Relaxed crystal structures

Mg4Rh2H11 (P4mm), relaxed in r2SCAN:
{"group": "P4mm", "cell": {"a": 4.605, "c": 6.743}, "sites": [["Mg", "2c", 0.5, 0, 0.25], ["Mg", "2c", 0.5, 0, 0.7402], ["Rh", "1a", 0, 0, -0.0033], ["Rh", "1b", 0.5, 0.5, 0.4876], ["H", "1a", 0, 0, 0.2452], ["H", "1a", 0, 0, 0.7505], ["H", "4d", 0.2566, 0.2566, -0.0088], ["H", "1b", 0.5, 0.5, 0.2387], ["H", "4d", 0.2457, 0.2457, 0.5109]]}

Ca2CuH6 (I4/mmm), relaxed in r2SCAN:
{"group": "I4/mmm", "cell": {"a": 3.625, "c": 12.876}, "sites": [["Ca", "4e", 0, 0, 0.3518], ["Cu", "2a", 0, 0, 0], ["H", "4c", 0, 0.5, 0], ["H", "4d", 0, 0.5, 0.25], ["H", "4e", 0, 0, 0.1221]]}

Ca2AgH6 (I4/mmm), relaxed in r2SCAN:
{"group": "I4/mmm", "cell": {"a": 3.792, "c": 12.998}, "sites": [["Ca", "4e", 0, 0, 0.3443], ["Ag", "2a", 0, 0, 0], ["H", "4c", 0, 0.5, 0], ["H", "4d", 0, 0.5, 0.25], ["H", "4e", 0, 0, 0.1352]]}

Ca4Cu3H12 (Im-3m), relaxed in PBEsol:
{"group": "Im-3m", "cell": {"a": 7.068}, "sites": [["Ca", "8c", 0.25, 0.25, 0.25], ["Cu", "6b", 0, 0.5, 0.5], ["H", "12d", 0.25, 0, 0.5], ["H", "12e", 0.2615, 0, 0]]}

Ca3CuH8 (P4/mmm), relaxed in r2SCAN:
{"group": "P4/mmm", "cell": {"a": 3.671, "c": 9.161}, "sites": [["Cu", "1a", 0, 0, 0], ["Ca", "2h", 0.5, 0.5, 0.207], ["Ca", "1b", 0, 0, 0.5], ["H", "2f", 0, 0.5, 0], ["H", "2g", 0, 0, 0.1713], ["H", "4i", 0, 0.5, 0.3521]]}

RhPd3H4 (Pm-3m), relaxed in PBEsol:
{"group": "Pm-3m", "cell": {"a": 4.052}, "sites": [["Rh", "1a", 0, 0, 0], ["Pd", "3c", 0, 0.5, 0.5], ["H", "1b", 0.5, 0.5, 0.5], ["H", "3d", 0.5, 0, 0]]}

Ca5Cu2H14 (I4/mmm), relaxed in PBEsol:
{"group": "I4/mmm", "cell": {"a": 3.612, "c": 30.764}, "sites": [["Ca", "2a", 0, 0, 0], ["Ca", "4e", 0, 0, 0.4132], ["Ca", "4e", 0, 0, 0.2916], ["Cu", "4e", 0, 0, 0.1475], ["H", "8g", 0, 0.5, 0.044], ["H", "8g", 0, 0.5, 0.1477], ["H", "4e", 0, 0, 0.0956], ["H", "4e", 0, 0, 0.1994], ["H", "4d", 0, 0.5, 0.25]]}

MgRhH3 (Pm-3m), relaxed in PBEsol:
{"group": "Pm-3m", "cell": {"a": 3.472}, "sites": [["Rh", "1a", 0, 0, 0], ["Mg", "1b", 0.5, 0.5, 0.5], ["H", "3d", 0.5, 0, 0]]}

SrCaRh4 (F-43m), relaxed in r2SCAN:
{"group": "F-43m", "cell": {"a": 7.6}, "sites": [["Ca", "4a", 0, 0, 0], ["Sr", "4c", 0.25, 0.25, 0.25], ["Rh", "16e", 0.6253, 0.6253, 0.6253]]}
